Relaxed surfaces of TeEu6O12 (R-3)

Miller indices refer to the conventional cell with roughly a = 10.0 Å, c = 9.6 Å. A slab's termination, or an adsorbate's site, needn't be the most stable one. Unless it was free, the lattice is the bulk crystal's, which may come from another functional.

A (0001) slab with OH added as an adsorbate (18 Eu, 1 H, 37 O and 3 Te atoms, net moment 107 μB), relaxed in r2SCAN with the first 19 atoms held:
59
Lattice="9.9402 0 0 4.9701 8.6085 0 0 0 23.9317" pbc="T T F"
O 8.294 0.423 6.64
O 1.179 1.214 6.641
O 5.42 6.978 6.643
O 8.71 4.112 6.922
O 11.954 5.494 6.921
O 9.137 7.616 6.916
Eu 10.761 3.548 7.383
Eu 7.624 6.121 7.379
Eu 11.418 7.553 7.381
Te 9.933 0.002 7.565
Eu 3.382 0.962 7.718
Eu 7.403 2.456 7.717
Eu 4.103 5.196 7.716
O 5.745 0.98 8.071
O 2.938 3.14 8.066
O 6.21 4.493 8.064
O 9.499 1.595 8.675
O 13.744 7.439 8.676
O 6.555 8.194 8.678
O 10.44 4.162 9.663
O 8.315 6.095 9.66
O 11.051 6.97 9.663
O 3.669 1.184 10.011
O 7.07 2.597 10.01
O 4.15 4.837 10.007
Eu 5.788 0.691 10.555
Eu 2.666 3.248 10.554
Eu 6.441 4.678 10.554
Te 9.934 5.742 10.691
Eu 9.126 2.206 10.909
Eu 13.401 6.809 10.911
Eu 7.272 8.214 10.911
O 7.845 0.284 11.445
O 1.285 1.674 11.446
O 5.766 6.661 11.451
O 8.803 4.541 11.724
O 11.535 5.365 11.729
O 9.459 7.322 11.724
O 5.428 1.28 12.786
O 3.357 3.272 12.784
O 6.115 4.072 12.788
O 9.07 2.037 13.215
O 13.574 6.847 13.218
O 7.16 8.346 13.217
Eu 7.679 0.372 13.813
Eu 1.438 1.776 13.816
Eu 5.776 6.475 13.814
Te 4.965 2.874 13.888
Eu 8.378 3.987 14.01
Eu 12.232 5.275 14.013
Eu 9.191 7.97 14.01
O 10.685 3.826 14.51
O 7.903 6.052 14.507
O 11.221 7.353 14.509
O 3.788 1.643 14.808
O 6.62 2.466 14.807
O 4.49 4.509 14.809
O 9.932 0.002 14.981
H 9.936 0.003 15.943

A (0001) slab (18 Eu, 36 O and 3 Te atoms, net moment 108 μB), relaxed in r2SCAN with the first 19 atoms held:
57
Lattice="9.9402 0 0 4.9701 8.6085 0 0 0 23.9317" pbc="T T F"
O 8.294 0.423 6.64
O 1.179 1.214 6.641
O 5.42 6.978 6.643
O 8.71 4.112 6.922
O 11.954 5.494 6.921
O 9.137 7.616 6.916
Eu 10.761 3.548 7.383
Eu 7.624 6.121 7.379
Eu 11.418 7.553 7.381
Te 9.933 0.002 7.565
Eu 3.382 0.962 7.718
Eu 7.403 2.456 7.717
Eu 4.103 5.196 7.716
O 5.745 0.98 8.071
O 2.938 3.14 8.066
O 6.21 4.493 8.064
O 9.499 1.595 8.675
O 13.744 7.439 8.676
O 6.555 8.194 8.678
O 10.456 4.171 9.68
O 8.315 6.075 9.676
O 11.034 6.98 9.68
O 3.653 1.177 10.007
O 7.085 2.584 10.006
O 4.153 4.855 10.003
Eu 5.766 0.688 10.511
Eu 2.674 3.268 10.509
Eu 6.453 4.66 10.509
Te 9.934 5.742 10.715
Eu 9.132 2.187 10.918
Eu 13.415 6.824 10.921
Eu 7.253 8.216 10.921
O 7.813 0.292 11.423
O 1.305 1.698 11.422
O 5.775 6.629 11.426
O 8.834 4.504 11.749
O 9.412 7.313 11.749
O 11.553 5.409 11.753
O 5.399 1.28 12.754
O 3.372 3.291 12.751
O 6.124 4.046 12.753
O 9.153 1.895 13.358
O 13.658 6.991 13.365
O 6.99 8.344 13.362
Eu 7.494 0.42 13.712
Eu 1.576 1.913 13.712
Eu 5.825 6.288 13.713
Te 4.965 2.873 13.865
Eu 8.45 3.931 14.048
Eu 12.244 5.363 14.05
Eu 9.108 7.936 14.046
O 10.731 3.868 14.514
O 7.914 5.99 14.508
O 11.158 7.372 14.507
O 3.779 1.661 14.788
O 6.604 2.452 14.789
O 4.508 4.506 14.787
